Relaxed point defects in Al4GeSb2Te (I-42m)

Each is one defect in a periodic cell, named by the atoms that it adds and removes. Nearby atoms may have rearranged, and its site needn't be the most stable one. Unless it was free, the lattice is the bulk crystal's, which may come from another functional.

One Te vacancy (Al24Ge6Sb12Te5, charge +2), relaxed in r2SCAN+rVV10:
47
Lattice="3.0313 -9.0938 -6.0638 3.0313 9.0938 -6.0638 9.0938 -3.0313 6.0638" pbc="T T T"
Sb 6.033 -3.044 -9.107
Al 7.965 -1.905 -7.768
Al 4.177 1.911 -7.779
Al 4.441 -4.474 -7.534
Te 6.056 -6.094 -6.069
Te 12.136 -0.025 -6.074
Ge 9.103 -3.08 -6.001
Ge 3.02 3.056 -6.007
Al 4.404 -7.732 -4.609
Al 7.668 -4.478 -4.588
Al 13.784 -4.41 -4.617
Al 10.502 -1.627 -4.612
Al 4.456 4.464 -4.616
Al 4.148 -1.909 -4.368
Al 7.966 1.908 -4.349
Sb 3.078 -6.04 -3.052
Sb 12.123 -3.053 -3.052
Sb 6.074 -9.064 -3.035
Sb 9.096 -6.064 -3.031
Sb 6.087 -3.033 -3.027
Sb 3.024 0.031 -3.036
Sb 9.107 -0.028 -3.019
Sb 6.026 3.043 -3.019
Sb 9.086 6.058 -3.035
Al 10.739 -10.744 -1.496
Al 7.497 -7.473 -1.457
Al 10.693 -4.639 -1.472
Al 1.377 -1.385 -1.482
Al 7.431 -1.365 -1.455
Al 4.685 1.368 -1.455
Al 10.741 1.41 -1.462
Al 7.474 4.661 -1.456
Al 4.662 -4.64 -1.441
Ge 12.093 -6.093 -0.083
Ge 6.106 -6.036 -0.047
Te 3.038 -2.997 -0.01
Te 9.078 -3.016 -0.013
Ge 6.076 0.019 0.017
Te 9.103 3.029 0.004
Al 10.721 -7.458 1.452
Al 7.466 -4.655 1.481
Al 4.693 -1.378 1.477
Al 10.698 -1.401 1.463
Al 7.464 1.403 1.484
Sb 9.101 -6.065 3.02
Sb 9.093 -0.003 3.024
Ge 9.088 -3.03 6.039

One Te vacancy (Al24Ge6Sb12Te5, charge -2), relaxed in r2SCAN+rVV10:
47
Lattice="3.0313 -9.0938 -6.0638 3.0313 9.0938 -6.0638 9.0938 -3.0313 6.0638" pbc="T T T"
Ge 6.075 0.003 -12.079
Sb 5.968 2.81 -8.852
Sb 6.228 -2.846 -8.847
Al 4.426 -4.323 -7.533
Al 7.751 -1.076 -7.032
Al 4.462 1.078 -6.9
Te 6.044 -6.05 -6.091
Ge 9.121 -3.002 -6.131
Te 6.068 6.042 -6.067
Ge 2.993 -3.06 -5.984
Te 12.128 -0.004 -6.042
Ge 3.073 3.006 -5.975
Al 7.735 1.183 -5.167
Al 4.364 -1.155 -5.085
Al 7.649 -4.306 -4.642
Al 4.426 -7.682 -4.516
Al 13.828 -4.45 -4.481
Al 10.55 -1.748 -4.539
Al 4.422 4.44 -4.45
Sb 5.901 -2.817 -3.295
Sb 6.18 2.827 -3.254
Sb 9.06 -5.992 -3.131
Sb 2.951 0.004 -3.068
Sb 9.12 -0.017 -3.115
Sb 6.113 -9.096 -3.027
Sb 12.13 3.005 -3.016
Sb 12.18 -3.069 -2.912
Al 4.689 -4.632 -1.624
Al 7.406 -1.392 -1.596
Al 4.652 1.403 -1.567
Al 7.421 4.595 -1.594
Al 7.494 -7.394 -1.538
Al 10.705 -4.748 -1.468
Al 10.767 1.303 -1.481
Al 10.735 -10.727 -1.432
Al 1.384 -1.398 -1.446
Ge 6.063 -6.024 -0.081
Ge 6.041 0.006 -0.073
Te 9.052 -3.013 -0.043
Te 9.138 3.021 -0.007
Al 7.465 -4.707 1.449
Al 4.691 -1.4 1.448
Al 7.413 1.423 1.413
Al 10.647 -1.322 1.528
Al 10.788 -7.569 1.607
Sb 6.094 -3.044 3.014
Sb 9.024 0.085 3.066

One Te vacancy (Al24Ge6Sb12Te5, charge -1, atomic moments summing to 0.4 μB), loosely relaxed in r2SCAN+rVV10:
47
Lattice="3.0313 -9.0938 -6.0638 3.0313 9.0938 -6.0638 9.0938 -3.0313 6.0638" pbc="T T T"
Sb 6.19 -2.9 -8.912
Sb 5.986 2.867 -8.918
Al 4.431 -4.362 -7.543
Al 7.685 -1.261 -7.176
Al 4.549 1.236 -7.055
Te 6.052 -6.053 -6.083
Ge 9.121 -3.009 -6.074
Te 6.063 6.049 -6.071
Ge 3.055 -9.092 -6.039
Ge 3.021 -3.05 -6.021
Ge 3.061 2.995 -5.989
Al 4.44 -1.261 -4.989
Al 7.649 1.319 -5.018
Al 7.663 -4.349 -4.609
Al 4.424 -7.684 -4.54
Al 13.822 -4.441 -4.519
Al 10.557 -1.702 -4.531
Al 4.424 4.44 -4.495
Sb 5.94 -2.868 -3.236
Sb 6.143 2.888 -3.192
Sb 9.077 -6.012 -3.097
Sb 2.996 0.005 -3.082
Sb 9.083 -0.015 -3.109
Sb 6.082 -9.086 -3.01
Sb 12.123 3.016 -3.029
Sb 12.197 -3.057 -2.918
Al 4.678 -4.632 -1.595
Al 7.404 -1.397 -1.553
Al 7.428 4.623 -1.563
Al 7.489 -7.41 -1.517
Al 10.718 -4.724 -1.468
Al 1.396 -1.398 -1.47
Al 10.76 1.319 -1.501
Al 4.656 1.402 -1.536
Al 10.742 -10.727 -1.442
Ge 6.044 -6.042 -0.078
Te 9.106 -9.092 0.014
Te 9.045 -3.032 -0.037
Ge 6.035 0.005 -0.043
Te 9.13 3.022 -0.005
Al 7.423 1.413 1.429
Al 7.432 -4.707 1.463
Al 4.67 -1.399 1.466
Al 10.657 -1.357 1.513
Al 10.78 -7.524 1.576
Sb 6.081 -3.033 3.025
Sb 9.043 0.06 3.05

One Sb vacancy (Al24Ge6Sb11Te6, charge +3), relaxed in r2SCAN+rVV10:
47
Lattice="3.0313 -9.0938 -6.0638 3.0313 9.0938 -6.0638 9.0938 -3.0313 6.0638" pbc="T T T"
Sb 6.08 -3.05 -9.088
Sb 9.058 0.016 -9.042
Al 4.429 -4.471 -7.595
Al 7.684 -1.674 -7.52
Al 4.136 1.361 -7.227
Te 6.089 -6.047 -6.091
Ge 3.141 -3.018 -6.11
Ge 9.103 -3.024 -6.064
Ge 3.038 3.134 -6.052
Te 6.07 -0.031 -6.019
Ge 9.114 2.933 -6.017
Te 6.027 6.1 -6.041
Al 4.684 -7.991 -4.923
Al 13.79 -4.489 -4.582
Al 7.748 -4.427 -4.582
Al 10.451 -1.624 -4.583
Al 4.388 -1.639 -4.522
Al 7.674 1.636 -4.525
Al 4.463 4.416 -4.537
Sb 9.136 -6.063 -3.059
Sb 6.064 -3.055 -3.058
Sb 12.145 -3.036 -3.098
Sb 3.03 0.039 -3.033
Sb 9.065 -0.024 -3.025
Sb 6.083 3.045 -2.999
Sb 12.12 3.022 -2.991
Sb 9.077 6.062 -3.035
Al 10.736 -10.7 -1.555
Al 7.471 -7.404 -1.532
Al 10.746 -4.674 -1.483
Al 1.395 -1.342 -1.501
Al 4.709 1.381 -1.483
Al 10.678 1.372 -1.488
Al 7.466 4.683 -1.452
Al 7.441 -1.405 -1.446
Al 4.956 -4.395 -1.126
Te 9.062 -9.101 -0.053
Te 9.105 -3.05 -0.015
Ge 6.053 -0.011 0.002
Te 9.101 3.031 -0.013
Ge 12.016 6.05 -0.045
Al 10.463 -7.156 1.14
Al 10.746 -1.391 1.441
Al 7.459 1.385 1.436
Al 7.449 -4.657 1.479
Al 4.676 -1.355 1.507
Sb 9.103 0.002 2.972

One Sb vacancy (Al24Ge6Sb11Te6, charge -3), loosely relaxed in r2SCAN+rVV10:
47
Lattice="3.0313 -9.0938 -6.0638 3.0313 9.0938 -6.0638 9.0938 -3.0313 6.0638" pbc="T T T"
Sb 6.082 -3.02 -9.136
Al 4.924 1.777 -7.82
Al 7.757 -1.618 -7.557
Al 4.502 -4.408 -7.506
Ge 3.248 2.955 -6.235
Ge 9.128 -3.051 -6.074
Te 6.039 -6.066 -6.025
Ge 3.072 -3.106 -5.969
Ge 15.077 -2.923 -5.978
Te 6.108 -0.043 -6.034
Al 4.442 4.45 -4.655
Al 7.691 -4.436 -4.62
Al 13.698 -4.42 -4.603
Al 4.489 -1.668 -4.564
Al 10.548 -1.672 -4.605
Al 7.757 1.635 -4.629
Al 2.494 -4.773 -4.136
Al 3.377 -7.339 -4.039
Sb 5.769 -8.864 -3.115
Sb 6.079 3.032 -3.078
Sb 9.098 -6.081 -3.015
Sb 6.028 -3.139 -2.975
Sb 3.05 -0.002 -3.013
Sb 9.115 -0.027 -3.032
Sb 12.164 -3.023 -2.939
Al 4.168 -4.908 -1.792
Al 10.661 -10.709 -1.474
Al 7.37 -7.487 -1.479
Al 7.411 -1.419 -1.486
Al 10.856 1.355 -1.532
Al 7.476 4.665 -1.508
Al 10.778 -4.739 -1.411
Al 1.307 -1.317 -1.413
Al 4.656 1.465 -1.449
Ge 5.918 -5.979 -0.16
Te 9.114 2.965 -0.051
Te 9.067 -9.063 0
Te 3.014 -2.96 -0.031
Te 9.119 -3.031 -0.004
Ge 6.044 0.018 0.002
Al 7.446 -4.75 1.398
Al 10.867 -1.373 1.402
Al 4.514 -1.257 1.482
Al 7.473 1.368 1.49
Sb 9.299 -6.168 2.956
Sb 6.034 -2.996 2.954
Sb 9.17 -0.012 3.018

One Sb vacancy (Al24Ge6Sb11Te6, charge +1), relaxed in r2SCAN+rVV10:
47
Lattice="3.0313 -9.0938 -6.0638 3.0313 9.0938 -6.0638 9.0938 -3.0313 6.0638" pbc="T T T"
Sb 6.084 -3.011 -9.091
Al 4.455 -4.435 -7.558
Al 4.52 1.741 -7.615
Al 7.723 -1.631 -7.518
Ge 9.111 -3.027 -6.056
Te 6.067 0.026 -6.1
Ge 9.035 2.981 -6.104
Ge 3.089 3.081 -6.117
Te 6.034 -6.059 -6.024
Ge 3.074 -3.09 -6.039
Ge 15.119 -2.969 -6.034
Al 7.722 -4.428 -4.591
Al 13.767 -4.424 -4.586
Al 4.428 -1.637 -4.602
Al 10.496 -1.644 -4.574
Al 7.682 1.618 -4.563
Al 4.43 4.447 -4.578
Al 4.317 -7.598 -4.499
Sb 6.013 -3.099 -3.053
Sb 6.028 -9.042 -3.02
Sb 9.139 -6.061 -3.036
Sb 12.175 -3.006 -3.015
Sb 3.038 -0.005 -3.045
Sb 9.058 -0.037 -3.021
Sb 6.046 3.036 -3.022
Sb 12.133 3.02 -3.011
Al 4.566 -4.776 -1.564
Al 10.738 -10.71 -1.515
Al 7.494 -7.446 -1.471
Al 7.404 -1.437 -1.462
Al 1.375 -1.337 -1.458
Al 4.657 1.384 -1.461
Al 10.699 1.389 -1.479
Al 7.446 4.673 -1.473
Al 10.761 -4.692 -1.431
Te 3 -3.05 -0.061
Te 9.135 -9.088 0.046
Te 9.093 -3.053 -0.015
Ge 6.057 -0.001 -0.004
Te 9.096 3.037 -0.005
Al 7.413 -4.679 1.425
Al 4.637 -1.378 1.436
Al 10.797 -1.413 1.413
Al 7.471 1.375 1.467
Al 10.839 -7.522 1.583
Sb 6.041 -3.022 3.019
Sb 9.154 -0.009 2.979

One Sb vacancy (Al24Ge6Sb11Te6, charge -1), relaxed in r2SCAN+rVV10:
47
Lattice="3.0313 -9.0938 -6.0638 3.0313 9.0938 -6.0638 9.0938 -3.0313 6.0638" pbc="T T T"
Sb 6.115 -2.92 -9.075
Al 4.472 -4.363 -7.593
Al 7.76 -1.501 -7.506
Al 4.942 2.114 -7.468
Te 6.056 -6.023 -6.113
Ge 3.041 -3.066 -6.081
Ge 3.096 3.04 -6.065
Ge 9.061 2.961 -6.066
Te 6.012 6.036 -6.072
Ge 9.11 -2.967 -6.021
Te 6.079 -0.001 -5.974
Al 3.943 -7.199 -4.68
Al 7.661 -4.389 -4.581
Al 13.789 -4.319 -4.571
Al 4.435 -1.744 -4.553
Al 10.561 -1.626 -4.527
Al 7.749 1.568 -4.506
Al 4.39 4.473 -4.54
Sb 5.831 -8.827 -3.144
Sb 9.186 -5.989 -3.065
Sb 3.029 -0.057 -3.044
Sb 6.06 3.037 -3.023
Sb 5.824 -3.347 -2.921
Sb 12.392 -2.757 -2.922
Sb 9.038 -0.117 -2.922
Al 10.692 -10.757 -1.563
Al 7.462 -7.408 -1.538
Al 10.874 -4.568 -1.493
Al 1.35 -1.448 -1.501
Al 4.654 1.373 -1.488
Al 10.753 1.361 -1.461
Al 7.432 4.695 -1.451
Al 4.182 -5.206 -1.421
Al 7.295 -1.566 -1.449
Te 9.082 -9.114 -0.077
Te 9.092 -3.078 -0.002
Ge 6.031 -0.016 0.005
Te 9.127 3.071 0.002
Al 11.17 -7.933 1.389
Al 10.787 -1.422 1.443
Al 7.48 1.389 1.44
Al 7.483 -4.78 1.463
Al 4.524 -1.305 1.466
Sb 9.262 -6.293 2.942
Sb 6.004 -3.041 2.954
Sb 9.141 0.003 2.99
Ge 9.085 -2.983 6.006

One Sb vacancy (Al24Ge6Sb11Te6, charge -2, atomic moments summing to 0.4 μB), relaxed in r2SCAN+rVV10:
47
Lattice="3.0313 -9.0938 -6.0638 3.0313 9.0938 -6.0638 9.0938 -3.0313 6.0638" pbc="T T T"
Sb 6.1 -2.982 -9.107
Al 5.079 2.007 -7.76
Al 4.484 -4.398 -7.551
Al 7.761 -1.58 -7.521
Ge 3.239 2.981 -6.213
Ge 3.046 -3.064 -6.063
Ge 9.031 3.041 -6.097
Te 5.974 -6.071 -6.012
Ge 9.115 -3.035 -6.038
Te 6.096 -0.021 -6.025
Al 7.652 -4.438 -4.603
Al 13.736 -4.384 -4.589
Al 4.455 -1.704 -4.57
Al 10.551 -1.668 -4.559
Al 7.743 1.592 -4.557
Al 4.416 4.454 -4.609
Al 3.603 -7.247 -4.245
Sb 5.813 -8.851 -3.089
Sb 9.14 -6.04 -3.043
Sb 5.897 -3.262 -2.951
Sb 9.068 -0.084 -2.977
Sb 3.039 -0.022 -3.037
Sb 6.056 3.029 -3.04
Sb 12.301 -2.875 -2.94
Al 4.204 -5.091 -1.556
Al 10.707 -10.735 -1.517
Al 7.43 -7.435 -1.485
Al 10.822 -4.627 -1.487
Al 7.332 -1.501 -1.474
Al 10.813 1.34 -1.501
Al 7.454 4.669 -1.477
Al 1.343 -1.359 -1.439
Al 4.625 1.428 -1.445
Ge 12.092 -12.033 0.047
Te 9.093 -9.093 -0.027
Te 3.008 -3.009 -0.012
Te 9.104 -3.042 -0.014
Ge 6.029 0.003 0.002
Te 9.125 3.002 -0.034
Al 10.864 -1.388 1.38
Al 11.216 -7.856 1.536
Al 7.477 -4.734 1.45
Al 4.525 -1.273 1.489
Al 7.477 1.373 1.462
Sb 9.26 -6.195 2.967
Sb 6.02 -3.009 2.974
Sb 9.175 -0.013 2.979

One Ge vacancy (Al24Ge5Sb12Te6, charge -4), relaxed in r2SCAN+rVV10:
47
Lattice="3.0313 -9.0938 -6.0638 3.0313 9.0938 -6.0638 9.0938 -3.0313 6.0638" pbc="T T T"
Sb 6.003 -2.927 -9.215
Al 4.453 -4.405 -7.607
Al 7.732 -1.658 -7.63
Al 4.403 1.675 -7.615
Te 6.025 -6.081 -6.082
Ge 9.108 -3.021 -6.088
Te 6.05 -0.011 -6.089
Ge 3.035 3.04 -6.073
Al 3.975 -8.147 -5.062
Al 14.214 -3.976 -5.034
Al 7.687 -4.443 -4.647
Al 4.363 -1.613 -4.562
Al 10.525 -1.633 -4.592
Al 7.694 1.638 -4.604
Al 4.427 4.471 -4.592
Sb 5.966 -9.018 -3.15
Sb 3.099 -6.156 -3.148
Sb 12.221 -3.081 -3.142
Sb 9.092 -6.067 -3.041
Sb 6.05 -3.044 -3.042
Sb 9.094 -0.005 -3.029
Sb 6.053 3.028 -3.03
Sb 2.929 -0.055 -2.937
Al 7.426 -7.51 -1.489
Al 4.607 -4.703 -1.482
Al 10.783 -4.644 -1.518
Al 7.434 -1.392 -1.457
Al 4.633 1.382 -1.472
Al 10.733 1.446 -1.472
Al 7.506 4.657 -1.475
Al 11.175 -11.155 -1.008
Al 0.97 -0.962 -1.02
Te 9.115 -9.1 -0.012
Ge 6.071 -6.055 -0.009
Ge 12.121 -6.082 -0.008
Te 3.032 -3.005 -0.006
Te 9.095 -3.036 0.006
Ge 6.035 -0.012 0.03
Te 9.122 3.051 0.039
Al 10.703 -7.448 1.535
Al 10.754 -1.355 1.54
Al 7.501 1.353 1.489
Al 7.431 -4.694 1.552
Al 4.675 -1.435 1.562
Sb 9.161 -5.952 3.136
Sb 9.036 -0.089 3.135
Sb 6.18 -2.974 3.154

One Ge vacancy (Al24Ge5Sb12Te6, charge +2), relaxed in r2SCAN+rVV10:
47
Lattice="3.0313 -9.0938 -6.0638 3.0313 9.0938 -6.0638 9.0938 -3.0313 6.0638" pbc="T T T"
Sb 6.102 -3.011 -9.183
Sb 6.011 2.996 -9.163
Al 4.419 -4.349 -7.556
Al 4.403 1.616 -7.55
Al 7.667 -1.626 -7.545
Te 6.031 -6.057 -6.109
Ge 3.036 -2.983 -6.068
Ge 9.058 -3.041 -6.11
Te 6.019 -0.011 -6.059
Ge 3.031 3.002 -6.063
Te 12.085 0.043 -6.025
Ge 9.087 3.026 -6.027
Te 6.1 6.044 -6.031
Al 4.392 -7.711 -4.699
Al 13.807 -4.429 -4.704
Al 7.686 -4.398 -4.589
Al 10.436 -1.655 -4.622
Al 7.686 1.602 -4.595
Al 4.45 4.376 -4.609
Al 4.377 -1.64 -4.522
Sb 12.174 -3.017 -3.151
Sb 6.014 -9.114 -3.103
Sb 9.092 -6.036 -3.055
Sb 6.063 -3.023 -3.023
Sb 9.091 -0.023 -3.044
Sb 6.072 3.006 -3.039
Sb 9.136 6.046 -2.959
Sb 2.983 0.021 -2.915
Sb 12.122 3.07 -2.933
Al 7.402 -7.405 -1.547
Al 4.701 -4.723 -1.539
Al 10.772 -4.667 -1.524
Al 7.48 -1.405 -1.456
Al 10.731 1.342 -1.475
Al 7.433 4.648 -1.473
Al 10.695 -10.654 -1.409
Al 4.705 1.398 -1.439
Al 1.372 -1.376 -1.309
Te 9.132 -3.042 -0.013
Ge 6.111 0 0.005
Te 9.116 3.019 -0.038
Al 10.74 -7.378 1.483
Al 7.486 -4.665 1.483
Al 4.74 -1.376 1.496
Al 10.751 -1.414 1.493
Al 7.453 1.378 1.526
Sb 9.141 -0.015 3.083

One Ge vacancy (Al24Ge5Sb12Te6, charge -2), loosely relaxed in r2SCAN+rVV10:
47
Lattice="3.0313 -9.0938 -6.0638 3.0313 9.0938 -6.0638 9.0938 -3.0313 6.0638" pbc="T T T"
Sb 6.113 -3.113 -9.125
Al 7.718 -1.657 -7.567
Al 4.471 1.61 -7.601
Al 4.43 -4.396 -7.513
Te 6.127 -6.013 -6.078
Ge 9.137 -3.037 -6.101
Ge 3.061 2.98 -6.108
Ge 9.15 2.951 -6.081
Te 6.037 5.998 -6.138
Ge 3.032 -2.999 -6.016
Te 6.027 -0.056 -6.037
Al 4.472 -7.824 -4.785
Al 14 -4.523 -4.826
Al 7.701 -4.353 -4.593
Al 10.589 -1.687 -4.643
Al 7.752 1.556 -4.614
Al 4.513 4.357 -4.645
Al 4.253 -1.571 -4.402
Sb 12.297 -3.117 -3.176
Sb 6.095 -9.115 -3.073
Sb 3.096 -6.124 -3.127
Sb 9.099 -6.021 -3.051
Sb 9.161 -0.084 -3.063
Sb 6.104 2.947 -3.061
Sb 6.028 -3.015 -3.004
Sb 2.72 -0.028 -2.741
Al 7.508 -7.51 -1.504
Al 10.807 -4.65 -1.518
Al 7.476 -1.4 -1.455
Al 4.636 1.348 -1.529
Al 10.794 1.376 -1.542
Al 7.469 4.635 -1.52
Al 4.676 -4.731 -1.448
Al 0.333 -0.259 -0.544
Te 9.085 2.975 -0.061
Te 9.203 -9.121 -0.033
Te 9.123 -3.049 -0.004
Ge 6.03 -0.02 -0.018
Al 4.613 -1.492 1.382
Al 7.409 1.42 1.416
Al 7.498 -4.786 1.514
Al 10.796 -1.392 1.514
Al 10.703 -7.361 1.59
Sb 6.032 -3.069 2.934
Sb 9.099 0.097 2.95
Sb 9.176 -5.869 3.263
Al 7.786 -1.697 4.398

One Ge vacancy (Al24Ge5Sb12Te6, charge -3, atomic moments summing to 0.3 μB), loosely relaxed in r2SCAN+rVV10:
47
Lattice="3.0313 -9.0938 -6.0638 3.0313 9.0938 -6.0638 9.0938 -3.0313 6.0638" pbc="T T T"
Sb 6.089 -3.06 -9.139
Al 7.744 -1.664 -7.588
Al 4.455 1.639 -7.587
Al 4.438 -4.412 -7.538
Te 6.079 -6.064 -6.071
Ge 9.132 -3.051 -6.095
Te 6.065 -0.041 -6.079
Ge 3.053 3.01 -6.091
Ge 3.034 -3.029 -6.033
Al 4.301 -7.903 -4.794
Al 14.04 -4.334 -4.804
Al 7.685 -4.397 -4.619
Al 10.558 -1.68 -4.623
Al 7.741 1.581 -4.617
Al 4.502 4.406 -4.641
Al 4.293 -1.557 -4.479
Sb 6.069 -9.095 -3.1
Sb 3.087 -6.109 -3.113
Sb 9.099 -6.042 -3.058
Sb 12.247 -3.093 -3.122
Sb 9.147 -0.054 -3.05
Sb 6.086 2.968 -3.059
Sb 6.031 -3.025 -3.038
Sb 2.782 -0.082 -2.816
Al 7.492 -7.52 -1.506
Al 10.787 -4.661 -1.499
Al 7.467 -1.409 -1.473
Al 4.623 1.334 -1.54
Al 10.799 1.414 -1.534
Al 7.487 4.628 -1.508
Al 4.678 -4.721 -1.444
Al 0.431 -0.388 -0.604
Te 3.034 -3.079 -0.074
Te 9.17 -9.137 -0.032
Ge 6.125 -6.125 -0.014
Te 9.112 -3.047 0.001
Ge 6.04 -0.018 -0.024
Te 9.118 3.013 -0.02
Al 4.633 -1.48 1.405
Al 7.443 1.407 1.414
Al 7.5 -4.78 1.532
Al 10.808 -1.399 1.523
Al 10.681 -7.382 1.572
Sb 6.062 -3.052 2.974
Sb 9.085 0.044 2.981
Sb 9.208 -5.875 3.23
Al 7.833 -1.759 4.54

One Ge vacancy (Al24Ge5Sb12Te6, charge +1, atomic moments summing to 0.4 μB), loosely relaxed in r2SCAN+rVV10:
47
Lattice="3.0313 -9.0938 -6.0638 3.0313 9.0938 -6.0638 9.0938 -3.0313 6.0638" pbc="T T T"
Sb 6.144 -3.053 -9.187
Al 4.442 -4.315 -7.57
Al 7.694 -1.587 -7.603
Al 4.407 1.576 -7.609
Ge 9.091 -3.015 -6.16
Te 6.035 -6.002 -6.121
Te 6.007 -0.029 -6.053
Ge 3.038 2.934 -6.061
Ge 9.084 3.048 -6.007
Te 6.104 6.031 -5.957
Al 4.108 -7.614 -4.986
Al 14.09 -4.525 -4.978
Al 10.53 -1.691 -4.661
Al 7.678 -4.336 -4.626
Al 7.712 1.557 -4.601
Al 4.482 4.298 -4.591
Al 4.302 -1.615 -4.459
Sb 12.346 -3.111 -3.31
Sb 5.867 -8.988 -3.229
Sb 2.967 -6.043 -3.095
Sb 9.082 -5.986 -3.086
Sb 9.115 -0.111 -3.066
Sb 6.042 -3.005 -3.012
Sb 6.102 2.934 -3.01
Sb 12.077 3.044 -2.916
Sb 2.82 -0.057 -2.762
Al 7.349 -7.359 -1.605
Al 10.833 -4.641 -1.596
Al 4.673 -4.699 -1.508
Al 10.714 1.275 -1.479
Al 7.488 4.645 -1.492
Al 7.475 -1.413 -1.432
Al 4.648 1.36 -1.416
Al 11.002 -10.598 -1.126
Al 1.107 -1.459 -1.039
Te 9.118 2.966 -0.051
Te 9.049 -9.003 -0.005
Ge 12.122 -5.994 -0.007
Te 9.147 -3.054 -0.015
Ge 6.081 -0.022 0.033
Al 10.693 -7.346 1.478
Al 7.457 -4.624 1.532
Al 10.742 -1.438 1.548
Al 7.433 1.392 1.513
Al 4.732 -1.352 1.602
Sb 9.13 0.038 3.076
Sb 6.239 -2.938 3.256

One Ge vacancy (Al24Ge5Sb12Te6, charge -1, atomic moments summing to 0.4 μB), relaxed in r2SCAN+rVV10:
47
Lattice="3.0313 -9.0938 -6.0638 3.0313 9.0938 -6.0638 9.0938 -3.0313 6.0638" pbc="T T T"
Sb 6.139 -3.108 -9.116
Al 4.459 1.611 -7.574
Al 4.418 -4.396 -7.526
Al 7.716 -1.658 -7.535
Te 6.055 -6.059 -6.07
Ge 9.124 -3.048 -6.08
Ge 9.157 2.947 -6.07
Ge 3.071 2.993 -6.08
Te 6.05 5.983 -6.147
Ge 3.022 -2.996 -6.033
Te 6.022 -0.048 -6.013
Al 4.397 -7.9 -4.766
Al 14.082 -4.466 -4.783
Al 7.674 -4.37 -4.591
Al 10.589 -1.687 -4.636
Al 7.756 1.558 -4.598
Al 4.537 4.358 -4.627
Al 4.248 -1.602 -4.405
Sb 12.315 -3.104 -3.179
Sb 6.075 -9.14 -3.084
Sb 3.07 -6.141 -3.129
Sb 9.087 -6.025 -3.061
Sb 9.185 -0.069 -3.05
Sb 6.027 -3.017 -2.998
Sb 6.104 2.938 -3.037
Sb 2.719 -0.012 -2.747
Al 7.499 -7.511 -1.514
Al 4.692 -4.75 -1.458
Al 10.802 -4.657 -1.54
Al 7.486 -1.389 -1.465
Al 4.627 1.358 -1.494
Al 10.793 1.393 -1.493
Al 7.463 4.64 -1.505
Al 0.411 -0.389 -0.806
Te 9.204 -9.12 -0.027
Te 9.128 -3.046 -0.015
Ge 6.044 -0.012 -0.023
Te 9.135 3.035 -0.046
Al 4.621 -1.485 1.371
Al 7.421 1.451 1.402
Al 7.483 -4.742 1.504
Al 10.764 -1.381 1.506
Al 10.72 -7.348 1.591
Sb 6.014 -3.057 2.95
Sb 9.085 0.109 2.943
Sb 9.152 -5.837 3.279
Al 7.796 -1.697 4.39

One Al vacancy (Al23Ge6Sb12Te6, charge -3), loosely relaxed in r2SCAN+rVV10:
47
Lattice="3.0313 -9.0938 -6.0638 3.0313 9.0938 -6.0638 9.0938 -3.0313 6.0638" pbc="T T T"
Sb 6.054 -3.013 -9.099
Al 7.797 -1.599 -7.617
Al 4.462 1.722 -7.601
Al 4.481 -4.447 -7.501
Ge 9.104 -3.017 -6.075
Te 6.056 -0.007 -6.083
Te 6.041 -6.078 -6.029
Ge 3.295 -8.838 -5.76
Al 7.677 -4.444 -4.664
Al 13.862 -4.332 -4.666
Al 4.408 -1.637 -4.584
Al 10.513 -1.646 -4.596
Al 7.698 1.64 -4.618
Al 4.418 4.451 -4.595
Sb 5.875 -8.974 -3.216
Sb 3.136 -6.245 -3.198
Sb 9.059 -6.069 -3.035
Sb 6.044 -3.068 -3.04
Sb 12.141 -3.045 -3.029
Sb 3.005 -0.016 -2.998
Sb 9.078 -0.013 -3.037
Sb 6.053 3.018 -3.041
Al 7.377 -7.573 -1.548
Al 4.55 -4.748 -1.539
Al 10.741 -4.701 -1.485
Al 7.413 -1.405 -1.476
Al 10.723 1.396 -1.472
Al 7.457 4.667 -1.48
Al 10.844 -10.882 -1.354
Al 1.24 -1.288 -1.362
Al 4.626 1.439 -1.426
Ge 6.051 -6.08 -0.067
Te 9.11 -9.108 -0.014
Ge 12.116 -6.09 0.014
Te 3.018 -3.016 -0.017
Te 9.087 -3.041 -0.002
Ge 6.033 -0.014 0.012
Ge 12.126 -0.003 -0.006
Te 9.087 3.022 0.016
Al 7.413 -4.709 1.459
Al 10.739 -1.38 1.501
Al 7.441 1.366 1.496
Al 10.777 -7.508 1.563
Al 4.614 -1.347 1.565
Sb 9.09 -6.047 3.036
Sb 6.083 -3.029 3.04
Sb 9.081 -0.021 3.076

One Al vacancy (Al23Ge6Sb12Te6, charge -2, atomic moments summing to 0.5 μB), loosely relaxed in r2SCAN+rVV10:
47
Lattice="3.0313 -9.0938 -6.0638 3.0313 9.0938 -6.0638 9.0938 -3.0313 6.0638" pbc="T T T"
Sb 6.16 2.834 -9.184
Sb 6.044 -3.018 -9.118
Al 7.739 -1.616 -7.594
Al 4.431 1.635 -7.568
Al 4.487 -4.461 -7.518
Ge 3.041 -3.062 -6.071
Ge 9.106 -3.012 -6.084
Te 6.045 -0.028 -6.059
Ge 3.037 3.033 -6.076
Te 6.037 -6.077 -6.026
Ge 3.289 -8.815 -5.739
Al 7.679 -4.443 -4.677
Al 13.851 -4.337 -4.676
Al 4.393 -1.655 -4.568
Al 10.499 -1.641 -4.593
Al 7.691 1.634 -4.603
Al 4.425 4.448 -4.601
Sb 5.855 -8.946 -3.14
Sb 9.061 -6.068 -3.049
Sb 6.057 -3.066 -3.045
Sb 12.122 -3.068 -3.044
Sb 3.008 -0.008 -3
Sb 9.075 -0.014 -3.033
Sb 6.052 3.026 -3.044
Al 7.402 -7.524 -1.519
Al 4.626 -4.738 -1.513
Al 10.728 -4.71 -1.484
Al 7.414 -1.406 -1.47
Al 10.723 1.392 -1.48
Al 7.454 4.67 -1.489
Al 10.848 -10.882 -1.381
Al 1.252 -1.261 -1.369
Al 4.624 1.451 -1.435
Te 9.106 -9.123 -0.023
Ge 6.068 -6.081 -0.019
Te 3.011 -3.014 -0.034
Te 9.09 -3.042 -0.005
Ge 6.036 0.008 -0.002
Te 9.093 3.029 -0.002
Al 10.795 -7.534 1.49
Al 7.434 -4.693 1.473
Al 10.745 -1.384 1.49
Al 4.585 -1.313 1.51
Al 7.448 1.37 1.491
Sb 9.127 -6.062 3.048
Sb 6.06 -3.004 3.029
Sb 9.088 -0.025 3.06
